Computed properties of TiMo2Si5Ge (C2)

TiMo2Si5Ge was built from TiMo2Ge6 (C222; itself a constructed crystal) by replacing 83.3% of the Ge by Si in an ordered pattern.

Method
We optimised the atoms and lattice with plane-wave r2SCAN in our DFT code, keeping the symmetry. For comparison we relaxed it with the hybrid HSE06 (our DFT code), PBEsol (our DFT code) and the machine-learned potential PET-OMat-S.

Computing times, on virtual CPUs of a shared AMD EPYC server
Method | k-points | One run
r2SCAN (our DFT code) | 7×7×5 | 61 s on 1 CPU
r2SCAN (GPAW) | 7×7×5 | not given
PBEsol (our DFT code) | 7×7×5 | 70 s on 1 CPU
r2SCAN-L (VASP) | 7×7×5 | not given
r2SCAN (our DFT code, second run) | 7×7×5 | 43 s on 1 CPU
HSE06 (our DFT code) | 7×7×5 | 80 s on 4 CPUs
PET-OMat-S | n/a | under 1 s on 1 CPU
One run is the wall time to compute the 9-atom cell from scratch, at fixed geometry with those k-points, plus any analysis of its bands, orbitals and charges, which differs between methods.

HSE06 tends to make a metal's bands too wide and its moments too large, so a GGA is often nearer to measurement. The density of states is a broadened average over interpolated bands, and can be 20% or more from the value at the Fermi level itself.

Structure
{"space_group": "C2 (No. 5)", "abc_angstrom": [4.707, 8.101, 6.507], "angles": [90, 90.1, 90], "sites": [["Ti", "2a", 0, 0.0002, 0], ["Si", "2a", 0, 0.6575, 0], ["Ge", "2a", 0, 0.3412, 0], ["Si", "4c", 0.2466, 0.4189, 0.337], ["Si", "4c", 0.2568, 0.0829, 0.3308], ["Mo", "4c", 0.253, 0.2487, 0.6653]]}

Properties
Formation energy (eV/atom): r2SCAN gives −0.408, HSE06 gives −0.474, PBEsol gives −0.551, PET-OMat-S gives −0.442
Volume per atom (Å³): r2SCAN gives 13.79, HSE06 gives 13.66, PBEsol gives 13.66, PET-OMat-S gives 13.97
Bulk modulus (GPa): PET-OMat-S gives 178
Density of states within 0.4 eV of E_F (states/eV per atom): r2SCAN gives 0.35, HSE06 gives 0.23, PBEsol gives 0.38

It has no band gap in r2SCAN, and the states at the Fermi level are mainly Mo d and Ti d. It has none in HSE06 either.

Stability
At 0 K, PET-OMat-S finds no imaginary vibration in a supercell of 72 atoms. Its r2SCAN energy of mixing from TiMo2Ge6 and TiMo2Si6 in the C222 structure is +15 meV/atom.